Relaxed structures from a DFT study of an O vacancy holding one H in amorphous In-Ga-Zn oxide (In:Ga:Zn = 4:2:3)

They can include metastable forms and reference structures, such as a clean host or a free molecule. Learned potentials proposed many of the starting structures, and made any amorphous part.

A periodic cell (Ga16HIn32O95Zn24, charge +1), relaxed in r2SCAN:
168
Lattice="12.9624 0 0 0 12.9624 0 0 0 12.9624" pbc="T T T"
O 4.261 2.392 0.002
Ga 0.798 9.042 0.14
In 1.026 5.715 0.393
Zn 1.629 11.751 0.548
Zn 4.52 4.334 0.609
O 9.492 12.242 0.636
Zn 2.614 1.671 0.67
O 12.66 11.93 0.678
Zn 4.907 11.766 0.814
In 6.247 1.756 0.926
O 9.59 5.049 0.917
O 2.176 9.956 0.869
Ga 9.571 1.074 0.965
O 12.293 8.953 1.226
O 3.09 12.782 1.191
O 12.822 4.151 1.288
In 9.621 7.276 1.296
O 4.042 7.361 1.329
In 10.992 10.735 1.331
O 11.219 1.686 1.407
Zn 5.899 6.701 1.408
O 7.537 7.638 1.381
In 7.462 9.687 1.425
O 6.211 3.7 1.521
O 1.008 1.828 1.729
Zn 3.57 9.175 1.911
O 5.293 10.125 1.897
Zn 11.007 4.604 2.034
O 5.568 0.141 2.115
O 9.556 9.389 2.092
O 8.188 1.286 2.194
O 1.177 6.677 2.18
O 3.639 4.444 2.442
In 12.657 0.264 2.454
O 11.007 6.63 2.739
Ga 0.302 3.177 2.997
In 3.082 6.453 3.027
In 12.683 7.877 3.002
Zn 7.29 12.674 2.978
O 11.192 11.913 3.115
In 3.337 12.746 3.205
Ga 6.234 4.184 3.275
O 5.967 6.017 3.282
O 7.556 10.798 3.255
O 11.638 3.915 3.727
O 2.887 8.642 3.686
Ga 3.357 3.254 3.829
O 1.297 12.103 3.835
Zn 8.587 1.953 4.01
O 7.864 3.777 3.991
Zn 9.067 9.71 4.033
O 12.887 1.634 4.1
O 1.626 3.846 4.143
In 5.676 10.256 4.069
O 12.698 9.475 4.323
O 3.203 1.456 4.368
Zn 1.798 10.182 4.359
O 3.889 11.223 4.442
O 5.112 3.279 4.499
Zn 11.2 5.686 4.468
Ga 6.756 7.085 4.533
O 8.396 7.938 4.574
O 7.321 0.546 4.794
O 12.865 6.637 5.008
O 5.546 8.377 4.971
In 11.75 11.36 5.02
O 2.971 6.197 5.085
Zn 11.522 2.382 5.26
In 1.286 0.634 5.501
O 9.691 10.859 5.536
In 5.672 1.578 5.585
O 9.644 2.205 5.614
In 1.244 5.183 5.696
O 9.933 5.517 5.837
In 3.57 8.088 5.811
In 8.233 4.235 5.939
O 6.387 10.985 5.934
Zn 8.02 11.971 5.925
O 7.009 6.082 6.136
O 12.274 0.099 6.155
In 12.907 8.361 6.235
O 1.826 9.305 6.224
Zn 4.125 11.419 6.42
O 12.544 3.711 6.542
In 8.974 7.274 6.518
O 4.818 0.268 6.911
O 6.947 2.712 6.886
O 12.313 10.354 6.906
O 2.307 12.193 6.904
O 1.945 1.946 7.02
O 10.922 7.907 7.024
Zn 6.377 9.483 7.098
O 4.323 9.628 7.176
Zn 10.978 4.534 7.286
O 4.336 6.814 7.541
O 8.371 9.138 7.458
In 10.318 9.936 7.514
In 8.949 1.799 7.652
O 1.83 4.76 7.667
Ga 0.861 3.166 7.833
O 9.191 3.905 7.786
Zn 3.202 0.803 7.924
Ga 6.262 6.464 7.891
In 1.201 10.742 7.874
O 7.824 12.858 7.877
Zn 11.784 12.895 8.023
O 0.305 7.798 8.299
O 10.757 1.493 8.524
O 8.177 6.532 8.467
O 10.385 11.637 8.61
Zn 5.872 12.812 8.552
Ga 6.442 3.13 8.651
O 5.734 4.826 8.705
In 3.56 5.231 8.721
O 6.186 8.238 8.665
Ga 11.531 7.333 8.827
O 11.013 5.534 8.962
In 4.101 8.561 8.999
O 5.373 1.731 9.091
Ga 8.757 12.011 9.239
O 0.192 12.167 9.264
Zn 9.001 4.997 9.37
O 2.28 9.769 9.423
O 0.34 2.629 9.473
In 8.275 8.414 9.528
O 10.411 8.713 9.548
O 7.956 2.533 9.596
O 5.237 11.331 9.661
O 3.162 0.46 9.876
O 3.06 6.881 10.031
Zn 11.382 2.211 10.117
O 3.38 3.602 10.079
In 1.157 7.986 10.233
O 8.121 10.547 10.168
In 1.15 0.869 10.359
Zn 11.876 5.208 10.7
O 12.188 7.171 10.689
In 3.326 11.254 10.651
O 8.873 12.959 10.839
In 4.456 1.849 10.925
Ga 7.933 1.556 11.123
In 6.21 10.027 11.085
O 8.409 4.995 11.181
O 4.309 9.094 11.163
Ga 2.13 3.93 11.342
O 7.203 8.17 11.269
O 12.177 0.882 11.41
Ga 11.112 8.704 11.375
In 12.386 11.674 11.363
O 11.054 3.578 11.544
O 0.573 4.84 11.505
O 12.93 9.559 11.454
O 1.615 12.024 11.586
Zn 7.243 6.373 11.796
O 6.316 1.178 11.871
O 10.585 10.566 11.917
O 1.61 2.252 12.006
Ga 8.903 11.44 11.987
In 3.799 7.107 12.117
H 4.553 11.623 12.2
O 1.634 7.566 12.334
O 9.97 7.715 12.329
Ga 9.416 4.056 12.377
O 8.796 2.276 12.629
O 2.922 5.052 12.645
O 5.537 5.915 12.568
O 7.252 10.881 12.722
In 12.557 2.458 12.896

A periodic cell (Ga16HIn32O95Zn24, charge +1), relaxed in HSE06:
168
Lattice="12.9624 0 0 0 12.9624 0 0 0 12.9624" pbc="T T T"
Ga 0.807 9.041 0.14
In 1.035 5.719 0.39
Zn 1.635 11.736 0.542
Zn 4.508 4.329 0.626
O 9.503 12.238 0.627
Zn 2.596 1.652 0.658
O 12.666 11.931 0.683
Zn 4.887 11.758 0.83
In 6.222 1.756 0.921
O 9.6 5.062 0.904
O 2.191 9.948 0.857
Ga 9.568 1.07 0.958
O 12.321 8.979 1.247
O 3.081 12.778 1.214
O 12.835 4.148 1.271
O 4.035 7.349 1.338
In 9.607 7.288 1.298
In 11.001 10.737 1.329
O 11.218 1.67 1.399
Zn 5.904 6.708 1.421
O 7.538 7.661 1.398
In 7.466 9.701 1.43
O 6.187 3.677 1.543
O 0.988 1.821 1.73
Zn 3.574 9.167 1.918
O 5.298 10.119 1.905
Zn 11.04 4.647 2.007
O 5.579 0.146 2.088
O 9.557 9.403 2.084
O 8.198 1.288 2.189
O 1.165 6.678 2.175
In 12.639 0.266 2.458
O 3.655 4.453 2.48
O 11.004 6.65 2.735
Ga 0.296 3.169 2.993
In 3.063 6.456 3.027
In 12.681 7.88 2.999
Zn 7.283 12.684 2.971
O 11.217 11.888 3.117
In 3.293 12.732 3.221
Ga 6.196 4.17 3.295
O 5.988 6.005 3.289
O 7.547 10.801 3.253
O 11.64 3.931 3.708
O 2.88 8.643 3.689
Ga 3.332 3.241 3.837
O 1.285 12.084 3.848
Zn 8.579 1.958 4.01
O 7.816 3.759 4.026
Zn 9.059 9.704 4.029
O 12.859 1.632 4.101
O 1.609 3.862 4.135
In 5.68 10.251 4.069
O 3.107 1.453 4.324
O 12.689 9.449 4.34
Zn 1.774 10.16 4.371
O 3.915 11.236 4.431
O 5.085 3.224 4.506
Zn 11.204 5.699 4.465
Ga 6.752 7.079 4.543
O 8.387 7.936 4.591
O 7.329 0.541 4.796
O 12.869 6.633 5.026
O 5.536 8.372 4.953
In 11.751 11.333 5.023
O 2.96 6.215 5.078
Zn 11.507 2.453 5.232
In 1.26 0.622 5.496
O 9.702 10.844 5.533
In 5.722 1.583 5.618
O 9.641 2.221 5.62
In 1.253 5.187 5.693
O 9.928 5.525 5.831
In 3.57 8.091 5.809
In 8.242 4.241 5.944
O 6.392 10.974 5.928
Zn 8.023 11.964 5.931
O 7.009 6.08 6.141
O 12.293 0.037 6.159
O 1.823 9.287 6.233
In 12.91 8.348 6.25
Zn 4.126 11.418 6.41
O 12.543 3.731 6.548
In 8.974 7.275 6.521
O 4.821 0.281 6.905
O 6.961 2.726 6.901
O 12.319 10.326 6.92
O 2.307 12.177 6.904
O 1.918 1.924 7.006
O 10.919 7.9 7.032
Zn 6.371 9.479 7.095
O 4.317 9.619 7.175
Zn 10.978 4.565 7.292
O 4.329 6.811 7.545
O 8.379 9.133 7.452
In 10.322 9.925 7.506
O 1.859 4.736 7.643
In 8.961 1.815 7.66
Ga 0.865 3.161 7.819
O 9.196 3.913 7.785
Zn 3.187 0.791 7.908
Ga 6.257 6.461 7.887
In 1.2 10.74 7.875
O 7.831 12.875 7.878
Zn 11.777 12.879 8.026
O 0.308 7.784 8.307
O 10.742 1.469 8.546
O 8.175 6.542 8.458
O 6.181 8.232 8.65
O 10.365 11.624 8.582
Zn 5.872 12.828 8.559
Ga 6.448 3.139 8.66
O 5.73 4.829 8.706
In 3.556 5.239 8.726
Ga 11.534 7.342 8.837
O 11.018 5.547 8.975
In 4.102 8.556 8.996
O 5.379 1.746 9.1
Ga 8.755 12.011 9.234
O 0.195 12.161 9.276
Zn 9.011 5.02 9.366
O 2.285 9.773 9.421
O 0.351 2.612 9.454
In 8.275 8.422 9.507
O 7.957 2.536 9.595
O 10.406 8.709 9.552
O 5.238 11.34 9.676
O 3.159 0.48 9.874
O 3.061 6.888 10.031
Zn 11.406 2.203 10.119
O 3.385 3.625 10.094
O 8.113 10.545 10.148
In 1.162 7.988 10.234
In 1.153 0.868 10.361
In 3.334 11.256 10.642
Zn 11.891 5.223 10.71
O 12.197 7.192 10.688
O 8.844 12.95 10.836
In 4.452 1.867 10.916
Ga 7.938 1.564 11.123
O 4.329 9.078 11.149
In 6.221 10.014 11.077
O 8.42 4.994 11.179
O 7.215 8.158 11.235
O 12.195 0.874 11.416
Ga 2.134 3.936 11.356
Ga 11.119 8.718 11.371
In 12.408 11.674 11.372
O 0.604 4.885 11.489
O 12.94 9.565 11.463
O 11.076 3.583 11.55
O 1.634 12.028 11.58
Zn 7.218 6.358 11.763
O 6.317 1.23 11.87
O 10.601 10.584 11.896
O 1.586 2.266 12.006
Ga 8.913 11.437 11.982
In 3.799 7.11 12.123
H 4.555 11.611 12.195
O 1.641 7.568 12.332
Ga 9.43 4.06 12.372
O 10.014 7.736 12.361
O 8.827 2.276 12.612
O 5.529 5.929 12.577
O 2.921 5.055 12.661
O 7.276 10.846 12.707
O 4.24 2.389 12.949
In 12.55 2.443 12.905

A periodic cell (Ga16HIn32O95Zn24, charge +1), relaxed in r2SCAN:
168
Lattice="12.9624 0 0 0 12.9624 0 0 0 12.9624" pbc="T T T"
O 4.232 2.402 0.002
Ga 0.794 9.055 0.159
In 1.009 5.734 0.355
Zn 5.295 11.487 0.514
H 3.602 12.761 0.526
Zn 4.543 4.358 0.587
Zn 1.508 11.742 0.562
O 9.439 12.231 0.643
Zn 2.515 2.033 0.716
O 12.578 11.984 0.69
In 6.177 1.714 0.929
O 9.595 5.039 0.91
O 2.14 10.003 0.939
Ga 9.514 1.069 0.966
O 2.867 0.065 1.129
O 12.787 4.192 1.229
O 7.577 7.525 1.196
O 12.284 8.972 1.242
In 9.681 7.24 1.282
O 4.02 7.339 1.331
In 10.962 10.739 1.339
O 11.155 1.69 1.429
Zn 5.874 6.703 1.435
In 7.515 9.577 1.418
O 6.185 3.65 1.542
O 0.924 1.901 1.736
Zn 3.576 9.168 1.894
O 5.372 9.971 1.872
Zn 10.995 4.589 2.042
O 5.472 12.952 1.997
O 9.562 9.344 2.105
O 8.103 1.257 2.178
O 1.151 6.68 2.161
O 3.589 4.423 2.4
In 12.616 0.288 2.469
O 11.016 6.629 2.761
Ga 0.27 3.198 3.028
In 3.043 6.444 3.013
In 12.684 7.886 3.015
Zn 7.225 12.636 2.955
O 11.173 11.911 3.136
In 3.471 12.714 3.122
O 7.568 10.775 3.22
Ga 6.263 4.164 3.281
O 6.005 5.997 3.275
O 11.632 3.914 3.718
O 2.872 8.639 3.67
O 1.381 12.122 3.739
Ga 3.365 3.255 3.814
Zn 8.563 1.911 4.017
O 7.887 3.749 3.995
In 5.705 10.199 4.049
O 12.899 1.625 4.109
Zn 9.06 9.715 4.054
O 1.63 3.828 4.155
O 3.261 1.431 4.286
O 12.698 9.497 4.327
Zn 1.808 10.198 4.329
O 3.93 11.199 4.399
O 5.108 3.308 4.511
Zn 11.218 5.666 4.481
Ga 6.745 7.057 4.56
O 8.373 7.941 4.574
O 7.258 0.527 4.761
O 12.872 6.646 5.02
O 5.528 8.343 4.971
In 11.731 11.367 5.042
O 2.97 6.192 5.072
In 1.345 0.609 5.441
Zn 11.551 2.183 5.397
O 9.679 10.869 5.55
In 5.641 1.59 5.596
O 9.637 2.136 5.618
In 1.245 5.18 5.693
O 9.937 5.521 5.84
In 3.558 8.087 5.806
In 8.245 4.228 5.941
O 6.394 10.955 5.913
Zn 7.996 11.985 5.928
O 12.269 0.15 6.137
O 7.012 6.064 6.146
In 12.914 8.388 6.233
O 1.832 9.322 6.215
Zn 4.138 11.411 6.389
O 12.537 3.669 6.541
In 8.982 7.279 6.515
O 4.809 0.257 6.915
O 6.946 2.709 6.883
O 12.322 10.393 6.918
O 2.301 12.174 6.865
O 1.971 1.93 6.973
O 10.927 7.933 7.011
Zn 6.372 9.487 7.116
O 4.32 9.631 7.171
Zn 10.989 4.524 7.286
O 4.339 6.828 7.534
O 8.373 9.143 7.467
In 10.321 9.954 7.527
In 8.941 1.796 7.663
O 1.832 4.745 7.651
Ga 0.882 3.135 7.805
O 9.198 3.903 7.787
Zn 3.174 0.761 7.933
Ga 6.258 6.473 7.899
In 1.234 10.737 7.912
O 7.813 12.858 7.875
Zn 11.799 12.898 8.022
O 0.314 7.843 8.3
O 10.778 1.516 8.489
O 8.175 6.537 8.455
Ga 6.435 3.136 8.646
O 10.379 11.663 8.618
Zn 5.852 12.812 8.569
O 5.728 4.83 8.692
In 3.558 5.24 8.702
O 6.18 8.252 8.686
Ga 11.541 7.359 8.816
O 11.006 5.565 8.94
In 4.082 8.584 9.006
O 5.383 1.732 9.097
Ga 8.745 12.02 9.243
O 0.192 12.178 9.263
Zn 8.984 5.002 9.372
O 0.365 2.622 9.453
In 8.293 8.401 9.525
O 10.416 8.743 9.536
O 2.304 9.801 9.489
O 7.955 2.559 9.6
O 5.243 11.334 9.684
O 3.147 0.469 9.887
O 3.05 6.878 10.017
Zn 11.403 2.231 10.085
O 3.377 3.607 10.059
In 1.164 7.999 10.247
O 8.141 10.56 10.204
In 1.148 0.874 10.389
Zn 11.856 5.242 10.68
O 12.179 7.213 10.676
O 8.845 0.013 10.841
In 4.431 1.855 10.914
In 3.4 11.26 10.864
In 6.214 9.985 11.04
Ga 7.914 1.578 11.125
O 8.426 5.043 11.196
O 4.325 9.036 11.192
Ga 2.091 3.979 11.272
O 7.247 8.188 11.27
In 12.351 11.689 11.339
O 12.146 0.896 11.401
O 0.613 5 11.384
Ga 11.116 8.727 11.369
O 11.066 3.6 11.52
O 12.921 9.585 11.48
O 1.571 12.052 11.616
O 6.297 1.191 11.872
O 10.564 10.579 11.924
O 1.527 2.345 11.998
Zn 7.327 6.441 11.955
Ga 8.876 11.448 11.978
In 3.812 7.076 12.104
O 1.651 7.604 12.348
O 9.981 7.729 12.323
Ga 9.421 4.062 12.359
O 8.805 2.286 12.616
O 2.909 5.043 12.625
O 5.554 5.902 12.584
O 7.198 10.872 12.761
In 12.477 2.461 12.905

A periodic cell (Ga16HIn32O95Zn24, charge +1), relaxed in HSE06:
168
Lattice="12.9624 0 0 0 12.9624 0 0 0 12.9624" pbc="T T T"
O 4.172 2.393 0.008
Ga 0.828 9.148 0.117
In 0.985 5.84 0.175
Zn 5.177 11.468 0.473
H 3.526 0.095 0.648
Zn 4.497 4.354 0.623
O 12.546 4.446 0.577
Zn 1.538 11.82 0.599
O 12.599 12.058 0.74
O 9.43 12.246 0.655
Zn 2.417 2.241 0.782
Ga 9.462 1.089 0.949
In 6.111 1.713 0.932
O 9.566 5.092 0.865
O 2.197 10.068 0.888
O 2.772 0.241 1.245
O 4.018 7.325 1.337
In 9.609 7.279 1.286
O 12.367 9.068 1.26
In 10.988 10.774 1.348
O 11.112 1.702 1.388
Zn 5.9 6.729 1.437
O 7.552 7.642 1.409
In 7.522 9.67 1.443
O 6.119 3.619 1.582
O 0.797 2.156 1.807
Zn 11.153 4.773 1.862
Zn 3.572 9.169 1.904
O 5.353 10.013 1.877
O 5.415 12.949 1.961
O 1.085 6.605 2.103
O 9.578 9.42 2.115
O 8.056 1.266 2.16
O 3.46 4.359 2.403
In 12.516 0.394 2.452
O 11.002 6.716 2.739
Zn 7.159 12.658 2.94
In 2.97 6.433 2.954
In 12.711 7.907 2.973
O 7.553 10.81 3.247
O 11.212 11.924 3.163
In 3.48 12.708 3.167
Ga 0.313 3.116 3.345
Ga 6.331 4.147 3.297
O 6.066 5.96 3.257
O 11.776 4.078 3.523
O 2.788 8.62 3.63
O 1.435 12.122 3.819
Ga 3.431 3.26 3.88
Zn 8.554 1.865 4.042
O 7.939 3.716 4.019
Zn 9.063 9.72 4.051
In 5.714 10.185 4.053
O 12.849 1.536 4.222
O 3.422 1.42 4.341
O 1.708 3.714 4.385
Zn 11.213 5.692 4.435
O 12.692 9.462 4.35
Zn 1.806 10.176 4.368
O 3.956 11.181 4.409
Ga 6.755 7.058 4.529
O 5.162 3.356 4.551
O 8.364 7.962 4.611
O 7.196 0.517 4.753
O 5.481 8.305 4.859
O 2.986 6.196 5.008
In 11.738 11.311 5.048
O 12.89 6.619 5.051
In 1.366 0.5 5.514
In 5.591 1.574 5.596
O 9.642 1.967 5.637
O 9.698 10.854 5.562
Zn 11.556 1.901 5.71
In 1.301 5.228 5.732
O 9.935 5.508 5.804
In 3.572 8.061 5.787
O 6.41 10.91 5.916
Zn 7.982 11.982 5.921
In 8.216 4.239 5.954
O 7.013 6.065 6.125
O 12.301 0.04 6.206
O 1.84 9.258 6.237
In 12.914 8.357 6.251
Zn 4.156 11.376 6.404
In 8.992 7.267 6.511
O 12.519 3.573 6.563
O 4.812 0.23 6.935
O 6.928 2.692 6.87
O 2.318 12.096 6.934
O 1.968 1.842 6.996
O 10.927 7.917 7.021
O 12.342 10.347 6.952
Zn 11 4.525 7.246
Zn 6.393 9.485 7.157
O 4.338 9.581 7.16
O 4.34 6.792 7.506
O 8.388 9.122 7.484
In 10.328 9.926 7.531
O 1.88 4.689 7.635
In 8.915 1.764 7.658
O 9.21 3.865 7.739
Ga 0.905 3.096 7.785
Ga 6.252 6.456 7.875
O 7.814 12.823 7.884
Zn 3.188 0.707 7.979
In 1.246 10.67 7.978
Zn 11.799 12.808 8.095
O 0.308 7.771 8.314
O 10.79 1.476 8.404
O 8.182 6.519 8.427
Ga 6.427 3.109 8.632
O 10.358 11.61 8.643
Zn 5.851 12.788 8.594
O 5.744 4.813 8.684
In 3.58 5.232 8.71
O 6.179 8.214 8.68
Ga 11.528 7.342 8.841
O 11.022 5.549 8.92
In 4.093 8.591 9.016
O 5.389 1.711 9.118
Zn 9.037 4.989 9.32
Ga 8.726 11.98 9.254
O 0.217 12.147 9.306
O 0.393 2.578 9.434
In 8.306 8.37 9.52
O 10.411 8.728 9.541
O 2.311 9.739 9.532
O 7.956 2.521 9.562
O 5.247 11.283 9.693
O 3.152 0.481 9.94
Zn 11.42 2.199 10.003
O 3.131 6.875 10.009
O 3.428 3.609 10.072
In 1.174 7.84 10.236
O 8.145 10.516 10.211
In 1.164 0.88 10.431
Zn 11.944 5.201 10.665
O 12.136 7.221 10.719
O 8.787 12.957 10.838
In 4.432 1.872 10.927
O 0.846 5.276 10.982
In 6.244 9.939 11.044
In 3.449 11.258 10.975
Ga 7.918 1.596 11.119
O 8.405 4.986 11.123
Ga 2.097 4.012 11.224
O 7.242 8.108 11.24
O 4.377 8.997 11.21
In 12.379 11.698 11.35
O 12.146 0.902 11.384
O 11.018 3.602 11.362
Ga 11.121 8.763 11.377
O 12.911 9.606 11.472
O 1.574 12.074 11.646
Zn 7.205 6.31 11.761
O 6.297 1.276 11.882
O 10.588 10.644 11.918
O 1.46 2.441 12.012
Ga 8.881 11.453 11.992
In 3.837 7.087 12.107
Ga 9.444 4.097 12.322
O 1.693 7.68 12.332
O 9.95 7.888 12.386
O 8.84 2.308 12.579
O 2.886 5.059 12.622
O 5.538 5.886 12.613
O 7.199 10.863 12.74
In 12.388 2.494 12.848

A periodic cell (Ga16HIn32O95Zn24, charge +1), relaxed in r2SCAN:
168
Lattice="12.9624 0 0 0 12.9624 0 0 0 12.9624" pbc="T T T"
O 4.272 2.368 0.002
Ga 0.853 9.051 0.139
In 0.996 5.7 0.374
Zn 1.642 11.732 0.538
Zn 2.61 1.654 0.642
Zn 4.574 4.278 0.64
O 9.554 12.269 0.643
O 2.354 9.944 0.665
Zn 4.88 11.711 0.666
O 12.691 11.931 0.717
In 6.236 1.69 0.932
O 9.637 5.084 0.949
Ga 9.586 1.097 0.988
O 3.131 12.759 1.128
O 7.57 7.582 1.184
O 12.823 4.133 1.266
In 9.689 7.292 1.321
O 12.4 9.001 1.285
O 4.047 7.308 1.401
In 7.457 9.646 1.383
In 11.016 10.741 1.359
O 11.23 1.692 1.463
O 6.251 3.62 1.548
Zn 5.908 6.675 1.478
O 1.029 1.822 1.735
O 5.293 10.096 1.847
Zn 3.57 9.143 1.966
O 5.56 0.071 2.103
Zn 11.043 4.627 2.07
O 9.564 9.379 2.09
O 8.196 1.272 2.208
O 1.157 6.577 2.2
In 12.683 0.26 2.488
O 3.704 4.403 2.465
O 11.074 6.676 2.765
Ga 0.336 3.183 2.998
In 3.061 6.38 3.023
Zn 7.302 12.656 2.965
In 12.792 7.898 3.051
O 11.204 11.914 3.145
O 7.576 10.779 3.209
In 3.417 12.743 3.153
Ga 6.284 4.133 3.287
O 6.096 5.963 3.288
O 2.677 8.644 3.636
Ga 3.393 3.222 3.845
O 11.696 3.958 3.752
O 1.338 12.127 3.811
Zn 8.63 1.933 4.029
O 7.909 3.748 4.02
Zn 9.079 9.733 4.033
In 5.714 10.266 4.045
O 12.912 1.657 4.11
O 1.667 3.856 4.14
O 3.217 1.429 4.353
O 12.684 9.5 4.374
Zn 1.77 10.237 4.384
O 3.91 11.207 4.412
O 5.147 3.258 4.525
Zn 11.23 5.732 4.491
Ga 6.742 7.094 4.56
O 8.36 7.993 4.616
O 5.417 8.326 4.711
O 7.36 0.53 4.793
O 2.991 6.201 5.08
O 12.899 6.672 5.052
In 11.752 11.374 5.06
Zn 11.557 2.406 5.279
In 1.32 0.64 5.486
In 5.735 1.577 5.606
O 9.683 2.225 5.634
O 9.709 10.854 5.563
In 1.261 5.187 5.696
In 3.555 8.115 5.74
O 9.942 5.574 5.845
In 8.255 4.277 5.948
O 6.45 10.965 5.908
Zn 8.064 11.985 5.938
O 12.299 0.126 6.154
O 7.013 6.132 6.171
In 12.923 8.402 6.275
O 1.85 9.335 6.266
Zn 4.123 11.439 6.381
O 12.557 3.754 6.556
In 8.975 7.326 6.55
O 4.845 0.268 6.906
O 6.99 2.733 6.9
O 2.325 12.202 6.91
O 1.952 1.967 7.011
O 12.344 10.39 6.962
O 10.934 7.941 7.058
O 4.374 9.636 7.079
Zn 6.415 9.611 7.228
Zn 10.989 4.587 7.301
O 4.345 6.856 7.521
O 8.377 9.186 7.53
In 10.343 9.967 7.562
In 8.985 1.849 7.666
O 1.855 4.785 7.67
Ga 0.879 3.192 7.833
O 9.198 3.968 7.807
Zn 3.221 0.823 7.902
Ga 6.265 6.517 7.928
In 1.249 10.759 7.949
O 7.863 12.895 7.881
Zn 11.812 12.927 8.021
O 0.333 7.872 8.352
O 10.799 1.543 8.523
O 8.163 6.597 8.503
Zn 5.915 12.833 8.537
O 10.409 11.686 8.627
Ga 6.474 3.167 8.658
O 5.743 4.856 8.696
In 3.581 5.27 8.719
O 6.143 8.299 8.74
Ga 11.552 7.378 8.861
In 4.064 8.611 8.902
O 11.019 5.586 8.974
O 5.421 1.75 9.085
Ga 8.785 12.063 9.263
O 0.213 12.195 9.266
Zn 8.987 5.053 9.41
O 0.356 2.687 9.482
O 2.414 9.831 9.534
O 7.99 2.606 9.627
In 8.283 8.462 9.594
O 10.423 8.755 9.576
O 5.279 11.286 9.58
O 3.164 0.558 9.86
O 3.14 6.945 10.046
Zn 11.382 2.264 10.129
O 3.419 3.652 10.095
O 8.156 10.611 10.216
In 1.13 0.918 10.349
In 1.198 7.998 10.281
Zn 11.887 5.237 10.702
O 12.2 7.209 10.718
In 3.439 11.524 10.788
O 8.92 0.053 10.856
In 4.5 1.908 10.917
Ga 7.975 1.609 11.145
In 6.212 10.14 11.136
O 8.453 5.12 11.244
Ga 2.122 3.929 11.325
O 7.169 8.274 11.3
O 12.146 0.914 11.411
O 0.645 4.96 11.408
Ga 11.142 8.74 11.392
In 12.396 11.709 11.381
O 0.011 9.581 11.47
O 11.086 3.624 11.564
O 4.391 8.94 11.63
O 1.569 12.141 11.597
O 6.351 1.196 11.86
O 10.622 10.593 11.933
O 1.581 2.285 12.011
Zn 7.353 6.533 12.022
Ga 8.94 11.485 12.003
In 3.819 6.907 12.183
H 3.802 9.445 12.229
Ga 9.441 4.109 12.396
O 1.659 7.538 12.366
O 9.977 7.78 12.352
O 8.845 2.32 12.646
O 5.601 5.844 12.637
O 2.92 4.982 12.698
O 7.278 10.968 12.77
In 12.54 2.422 12.927
